Relaxed structures: Si0.25Ge0.75/Si0.78125Ge0.21875 on Si0.875Ge0.125(001)

Each layer is strained to the substrate's lattice, and an alloy is one quasirandom cell.

Bulk Si0.25Ge0.75, strained in its (001) plane (24 Ge and 8 Si atoms), relaxed in r2SCAN+rVV10:
32
Lattice="7.7202 0 0 0 7.7202 0 0 0 11.3712" pbc="T T T"
Ge 3.869 3.894 0.689
Ge 7.713 3.864 0.716
Ge 3.865 7.686 0.683
Ge 7.717 7.717 0.711
Ge 1.934 3.863 2.132
Ge 1.939 7.718 2.138
Ge 5.787 3.886 2.161
Ge 5.783 7.695 2.167
Ge 1.956 1.934 3.589
Ge 5.765 1.939 3.594
Ge 1.925 5.788 3.57
Si 5.794 5.783 3.576
Ge 7.719 1.934 5.033
Si 3.862 1.959 5.008
Ge 3.882 5.759 4.978
Ge 7.696 5.786 5.003
Ge 3.868 0.017 6.373
Si 3.843 3.844 6.397
Si 0.015 3.873 6.423
Si 7.712 7.707 6.403
Si 1.936 3.867 7.769
Ge 5.782 3.887 7.797
Ge 1.912 7.714 7.79
Ge 5.807 7.691 7.819
Ge 5.793 1.933 9.22
Ge 1.927 1.961 9.197
Ge 1.958 5.76 9.216
Si 5.765 5.784 9.237
Ge 3.86 1.934 10.65
Si 3.881 5.786 10.623
Ge 7.699 5.783 10.626
Ge 0 1.937 10.653

A superlattice of the two layers (47 Ge and 49 Si atoms), relaxed in r2SCAN:
96
Lattice="7.7202 0 0 0 7.7202 0 0 0 33.5114" pbc="T T T"
Ge 3.872 0 0.686
Ge 7.708 0.01 0.708
Ge 3.871 3.861 0.681
Ge 7.71 3.851 0.685
Ge 1.936 0.01 2.135
Ge 1.929 3.852 2.119
Ge 5.791 3.875 2.152
Ge 5.784 7.706 2.176
Ge 1.953 1.937 3.594
Ge 5.767 1.943 3.603
Ge 1.924 5.785 3.556
Si 5.795 5.779 3.566
Ge 0 1.934 5.039
Si 3.86 1.962 5.008
Ge 3.882 5.756 4.969
Ge 7.696 5.785 4.996
Ge 3.867 0.015 6.367
Si 3.842 3.846 6.393
Si 0.016 3.875 6.421
Si 7.711 7.705 6.401
Si 1.936 3.868 7.765
Ge 5.781 3.888 7.792
Ge 1.911 7.713 7.787
Ge 5.806 7.689 7.815
Ge 5.792 1.934 9.216
Ge 1.927 1.962 9.192
Ge 1.958 5.758 9.212
Si 5.764 5.783 9.234
Ge 3.859 1.935 10.647
Si 3.881 5.784 10.617
Ge 7.699 5.779 10.622
Ge 0.001 1.941 10.652
Ge 3.863 7.683 12.048
Ge 3.869 3.897 12.06
Ge 7.713 3.867 12.094
Ge 7.718 7.714 12.074
Ge 1.939 3.866 13.512
Ge 5.782 3.889 13.54
Ge 1.937 7.716 13.504
Ge 5.784 7.693 13.524
Si 5.794 5.797 14.948
Ge 1.962 1.927 14.959
Ge 5.759 1.925 14.955
Ge 1.926 5.795 14.952
Si 3.867 1.906 16.378
Ge 7.715 1.931 16.386
Ge 3.889 5.815 16.362
Ge 7.692 5.79 16.383
Si 3.872 0.022 17.766
Si 7.71 0.001 17.777
Ge 3.869 3.834 17.774
Si 7.712 3.859 17.788
Si 1.931 0.021 19.093
Si 5.791 0.003 19.134
Si 1.909 3.839 19.136
Si 5.812 3.857 19.168
Si 1.924 1.915 20.48
Si 5.798 1.921 20.5
Ge 1.927 5.805 20.492
Si 5.796 5.799 20.502
Si 3.856 1.902 21.827
Si 0.006 1.923 21.851
Si 3.881 5.82 21.862
Si 7.702 5.798 21.878
Si 3.863 0.013 23.228
Si 7.719 0.006 23.219
Ge 3.837 3.85 23.206
Si 0.023 3.856 23.2
Si 1.922 0.02 24.571
Si 5.799 0.026 24.575
Si 1.902 3.84 24.596
Ge 5.821 3.837 24.603
Si 1.897 1.922 25.947
Si 5.823 1.898 25.971
Ge 1.922 5.798 25.972
Ge 5.798 5.827 25.997
Si 0.002 1.92 27.346
Ge 3.858 1.899 27.316
Si 0.006 5.799 27.394
Si 3.854 5.818 27.369
Si 0.003 0.011 28.726
Si 7.718 3.848 28.714
Ge 3.863 3.872 28.736
Si 3.857 7.708 28.742
Si 1.925 0.027 30.078
Si 5.795 0.001 30.084
Si 1.901 3.831 30.09
Si 5.82 3.857 30.105
Si 5.793 1.924 31.445
Si 5.803 5.794 31.446
Si 1.926 1.926 31.461
Ge 1.918 5.792 31.452
Si 3.869 1.929 32.794
Si 7.711 1.922 32.802
Si 3.887 5.79 32.804
Si 7.694 5.797 32.832
